Relaxed surfaces of HfScAgSe4 (Imma)

Miller indices refer to the conventional cell with roughly a = 7.9 Å, b = 7.9 Å, c = 11.2 Å. A slab's termination, or an adsorbate's site, needn't be the most stable one. Unless it was free, the lattice is the bulk crystal's, which may come from another functional.

A (110) slab (8 Ag, 8 Hf, 8 Sc and 32 Se atoms), relaxed in r2SCAN with the first 26 atoms held:
56
Lattice="7.9227 0 0 -0.0446 15.8454 0 0 0 26.1882" pbc="T T F"
Se 1.964 2.069 11.589
Se 1.961 5.733 11.598
Se 1.942 9.991 11.589
Se 1.939 13.656 11.598
Hf 3.913 3.924 11.696
Sc 7.874 3.924 11.696
Hf 3.89 11.846 11.696
Sc 7.852 11.846 11.696
Se 5.864 2.114 11.793
Se 5.861 5.779 11.802
Se 5.842 10.037 11.793
Se 5.839 13.702 11.802
Ag 1.94 7.847 13.094
Ag 1.918 15.77 13.094
Se 4.019 3.932 14.386
Se 7.684 3.939 14.395
Se 3.997 11.855 14.386
Se 7.662 11.862 14.395
Sc 5.88 1.924 14.493
Hf 5.869 5.886 14.493
Sc 5.858 9.847 14.493
Hf 5.847 13.808 14.493
Se 4.054 7.832 14.59
Se 7.719 7.839 14.599
Se 4.032 15.755 14.59
Se 7.696 15.762 14.599
Se 3.675 0.055 8.435
Se 3.663 8.022 8.457
Se 0.155 0.009 8.716
Se 0.246 3.93 8.833
Se 0.159 7.979 8.764
Ag 6.017 2.424 8.903
Se 0.141 11.843 8.897
Se 3.781 3.901 9.001
Sc 1.962 6.13 9.026
Se 3.802 11.847 9.032
Sc 1.933 13.829 9.039
Hf 1.909 1.843 9.071
Hf 1.904 9.87 9.07
Ag 5.759 7.988 10.034
Ag 5.71 15.709 10.044
Ag 2.004 4.03 16.13
Ag 1.83 11.933 16.121
Hf 7.875 7.942 17.117
Hf 7.869 15.731 17.115
Se 5.879 5.974 17.179
Sc 3.769 7.833 17.157
Se 5.844 13.938 17.165
Sc 3.759 15.767 17.153
Se 5.905 1.699 17.32
Se 5.839 9.59 17.301
Se 1.851 9.622 17.434
Se 1.817 1.715 17.499
Ag 7.504 3.831 17.482
Se 1.819 14.05 17.689
Se 1.745 6.112 17.756

A (101) slab (8 Ag, 8 Hf, 8 Sc and 32 Se atoms), relaxed in r2SCAN:
56
Lattice="7.9227 0 0 0.0973 13.666 0 0 0 27.9724" pbc="T T F"
Sc 4.056 13.616 8.089
Se 7.916 4.722 9.053
Se 1.833 7.921 9.069
Se 6.091 7.964 9.075
Se 2.046 1.069 9.154
Se 5.851 1.065 9.224
Se 3.891 4.492 9.175
Se 4.055 11.418 9.215
Se 7.914 11.397 9.243
Ag 3.961 8.746 10.326
Ag 0.043 2.518 10.366
Hf 1.877 5.739 10.474
Sc 5.953 5.763 10.528
Hf 7.903 9.007 10.529
Hf 3.91 2.418 10.781
Sc 1.976 12.426 10.787
Hf 6.064 12.413 10.84
Se 3.928 0.014 12.133
Se 7.933 6.823 12.103
Se 3.911 6.599 12.242
Se 2.081 3.508 12.293
Se 5.76 3.484 12.252
Se 1.833 10.264 12.272
Se 6.102 10.281 12.327
Se 7.95 13.495 12.302
Ag 7.854 2.273 13.262
Ag 3.918 9.011 13.263
Sc 3.949 4.615 13.968
Sc 7.998 11.299 14.005
Ag 0.106 6.904 14.71
Ag 4.093 13.642 14.711
Se 5.845 5.634 15.645
Se 3.997 2.419 15.67
Se 2.192 5.651 15.701
Se 0.113 9.316 15.731
Se 1.944 12.406 15.679
Se 6.187 12.43 15.72
Se 7.922 2.234 15.839
Se 4.014 9.092 15.87
Hf 5.883 3.502 17.133
Sc 2.048 3.489 17.186
Hf 0.114 13.497 17.192
Hf 4.044 6.907 17.444
Sc 5.995 10.151 17.445
Hf 2.148 10.176 17.499
Ag 0.064 7.168 17.647
Ag 3.981 13.397 17.607
Se 5.999 1.184 18.748
Se 4.033 4.518 18.73
Se 1.881 1.18 18.818
Se 7.892 4.497 18.758
Se 0.134 11.423 18.797
Se 2.192 7.994 18.903
Se 5.856 7.95 18.897
Se 4.031 11.192 18.919
Sc 7.891 2.299 19.884

A (110) slab (4 Ag, 4 Hf, 4 Sc and 16 Se atoms), relaxed in r2SCAN with the first 14 atoms held:
28
Lattice="7.9227 0 0 0.0223 7.9227 0 0 0 24.8963" pbc="T T F"
Ag 0.016 5.885 10.297
Se 2.195 1.977 11.598
Se 5.86 1.97 11.589
Hf 4.01 3.924 11.696
Sc 4.021 7.885 11.696
Se 2.16 5.878 11.802
Se 5.825 5.87 11.793
Ag 0.081 1.962 13.094
Se 4.002 4.031 14.386
Se 4.005 7.695 14.395
Hf 2.054 5.886 14.493
Sc 6.015 5.886 14.493
Se 0.102 4.076 14.59
Se 0.105 7.741 14.599
Se 7.835 3.76 8.556
Se 7.876 0.176 8.672
Se 3.977 0.269 8.789
Se 3.997 3.787 8.947
Sc 1.856 1.999 9.048
Ag 5.45 6.018 8.953
Hf 6.043 1.949 9.078
Ag 3.858 1.804 16.23
Hf 0.031 0 17.123
Se 1.965 5.909 17.106
Sc 0.087 3.841 17.162
Se 6.23 5.912 17.245
Se 6.223 1.884 17.346
Se 1.76 1.843 17.761

A (001) slab (4 Ag, 4 Hf, 4 Sc and 16 Se atoms), relaxed in r2SCAN with the first 14 atoms held:
28
Lattice="7.874 0 0 0 7.949 0 0 0 24.8471" pbc="T T F"
Ag 5.905 3.975 10.224
Se 1.968 1.836 11.597
Se 1.968 6.113 11.597
Hf 0 0 11.667
Hf 3.937 0 11.667
Se 5.905 1.836 11.737
Se 5.905 6.113 11.737
Ag 1.968 3.975 13.11
Se 4.075 0 14.327
Se 7.736 0 14.327
Sc 5.905 1.987 14.472
Sc 5.905 5.962 14.472
Se 4.075 3.975 14.618
Se 7.736 3.975 14.618
Ag 5.905 0 8.637
Se 0.132 3.975 8.592
Se 3.805 3.975 8.592
Se 0.39 0 8.943
Se 3.547 0 8.943
Sc 1.968 2.239 9.008
Sc 1.968 5.71 9.008
Ag 1.968 0 16.098
Hf 0.026 3.975 17.113
Hf 3.911 3.975 17.113
Se 5.905 2.165 17.276
Se 5.905 5.784 17.276
Se 1.968 2.234 17.563
Se 1.968 5.715 17.563

A (211) slab (8 Ag, 8 Hf, 8 Sc and 32 Se atoms), relaxed in r2SCAN with the first 22 atoms held:
56
Lattice="7.9227 0 0 -3.8904 13.1009 0 0 0 28.527" pbc="T T F"
Hf 2.031 1.741 11.832
Sc 5.993 1.741 11.832
Sc 0.086 8.291 11.832
Ag 4.091 10.697 12.242
Se 3.98 0.018 12.527
Se 0.08 0.147 12.693
Se -1.775 6.522 12.785
Se 1.89 6.511 12.78
Hf 0.075 4.709 13.523
Se 1.925 2.897 14.261
Se 6.183 2.907 14.266
Se 0.07 9.272 14.354
Se 4.093 9.401 14.519
Ag 0.091 11.823 14.804
Sc 0.064 1.127 15.215
Hf -1.881 7.678 15.215
Sc 2.08 7.678 15.215
Ag 4.069 3.533 15.625
Se 0.067 5.955 15.91
Se 4.09 6.083 16.076
Se -2.023 12.448 16.163
Se 2.235 12.458 16.168
Se 2.765 3.941 7.117
Se 4.038 10.192 7.204
Se 0.166 10.655 7.764
Sc -1.908 9.013 8.606
Sc 3.743 2.409 8.687
Hf 2.202 9.086 8.715
Ag 3.845 12.229 8.658
Ag 1.384 4.848 9.026
Se 4.056 7.336 9.104
Se 0.232 7.326 9.209
Se 5.778 0.703 9.299
Se 1.992 0.546 9.409
Hf 0.089 11.959 10.024
Se -1.681 10.138 10.938
Se 1.908 10.187 11.014
Se 3.975 3.395 11.098
Se 0.111 3.513 11.098
Ag 3.978 6.026 11.289
Hf 4.001 10.65 16.957
Se -1.978 8.88 17.625
Se 2.263 8.792 17.734
Se 0.129 2.105 17.775
Se 4.084 2.098 17.758
Ag 0.627 4.673 18.301
Ag 0.166 10.21 18.324
Sc 2.027 0.345 18.489
Sc 4.16 7.001 18.483
Hf 6.033 0.493 18.817
Se -1.641 5.683 19.325
Se 4.074 11.837 19.36
Hf 4.729 3.762 19.61
Se 0.109 12.254 19.78
Se 2.681 5.248 19.866
Se 5.929 2.012 20.948

A (121) slab (8 Ag, 8 Hf, 8 Sc and 32 Se atoms), relaxed in r2SCAN with the first 22 atoms held:
56
Lattice="7.9227 0 0 -3.9574 13.1689 0 0 0 28.4511" pbc="T T F"
Hf 5.869 1.764 11.781
Sc -0.071 8.348 11.781
Hf 3.89 8.348 11.781
Ag -2.082 12.563 12.214
Se 1.939 10.028 12.461
Se -0.204 3.487 12.707
Se 4.054 3.484 12.696
Se -2.084 9.982 12.666
Sc 5.858 5.35 13.464
Se -0.261 7.215 14.231
Se 3.997 7.213 14.22
Se 5.877 0.717 14.262
Se 1.854 0.672 14.466
Ag 1.918 11.306 14.714
Hf -0.097 2.352 15.146
Sc 3.864 2.352 15.146
Hf -2.076 8.936 15.146
Ag 1.853 6.566 15.579
Se 5.874 4.031 15.827
Se 1.851 3.986 16.031
Se -0.226 10.659 16.073
Se 4.032 10.657 16.062
Se 2.944 6.198 7.097
Se -2.066 12.985 7.229
Se 1.836 12.696 7.679
Ag -1.794 10.836 8.46
Hf 3.776 0.952 8.647
Sc -0.064 1.096 8.561
Se 1.939 2.814 8.84
Hf 2.167 7.746 8.78
Ag 4.413 5.314 9.042
Se 0.142 9.302 9.15
Se 5.706 2.8 9.275
Se 3.928 9.515 9.311
Sc 1.925 11.288 9.989
Se 3.694 13.132 10.887
Se 1.95 6.598 11.041
Se 5.806 6.629 11.012
Se 0.087 13.057 10.956
Ag 1.957 3.83 11.175
Sc -2.018 12.486 16.923
Se -0.003 1.153 17.526
Se -2.149 7.84 17.554
Se 3.672 1.254 17.679
Se 1.869 7.849 17.812
Ag 5.546 5.231 18.243
Ag 1.819 13.049 18.347
Hf 1.808 3.037 18.387
Sc 3.865 9.642 18.402
Hf -0.113 9.464 18.756
Se -2.079 11.188 19.277
Se -0.248 4.153 19.457
Se 3.342 4.653 19.622
Se 1.896 10.893 19.635
Sc 1.216 6.226 19.737
Se -0.265 7.995 20.809

A (101) slab with CO added as an adsorbate (8 Ag, 1 C, 8 Hf, 1 O, 8 Sc and 32 Se atoms), relaxed in r2SCAN with the first 29 atoms held:
58
Lattice="7.9227 0 0 0.0973 13.666 0 0 0 27.9724" pbc="T T F"
Sc 4.056 13.616 6.839
Se 7.916 4.722 7.803
Se 1.833 7.921 7.819
Se 6.091 7.964 7.825
Se 2.046 1.069 7.904
Se 3.891 4.492 7.925
Se 5.851 1.065 7.974
Se 4.055 11.418 7.965
Se 7.914 11.397 7.993
Ag 0.043 2.518 9.116
Ag 3.961 8.746 9.076
Hf 1.877 5.739 9.224
Sc 5.953 5.763 9.278
Hf 7.903 9.007 9.279
Hf 3.91 2.418 9.531
Sc 1.976 12.426 9.537
Hf 6.064 12.413 9.59
Se 3.928 0.014 10.883
Se 7.933 6.823 10.853
Se 2.081 3.508 11.043
Se 5.76 3.484 11.002
Se 3.911 6.599 10.992
Se 1.833 10.264 11.022
Se 6.102 10.281 11.077
Se 7.95 13.495 11.052
Ag 7.854 2.273 12.012
Ag 3.918 9.011 12.013
Sc 3.949 4.615 12.718
Sc 7.998 11.299 12.755
Ag 0.109 6.885 13.461
Ag 4.089 13.609 13.465
Se 3.997 2.403 14.397
Se 5.848 5.617 14.398
Se 1.94 12.392 14.436
Se 2.191 5.633 14.457
Se 0.11 9.305 14.471
Se 6.19 12.42 14.477
Se 7.925 2.218 14.589
Se 4.014 9.072 14.619
Sc 2.06 3.456 15.932
Hf 5.874 3.469 15.873
Hf 0.116 13.488 15.959
Hf 4.048 6.889 16.188
Sc 5.994 10.14 16.192
Hf 2.142 10.158 16.246
Ag 0.053 7.212 16.399
Ag 3.982 13.423 16.377
Se 6 1.181 17.502
Se 4.039 4.497 17.478
Se 7.897 4.513 17.462
Se 1.877 1.174 17.578
Se 0.132 11.402 17.55
Se 5.842 7.944 17.661
Se 2.198 7.978 17.656
Se 4.027 11.191 17.651
Sc 7.888 2.331 18.648
C 7.813 3.842 20.542
O 7.771 4.684 21.287
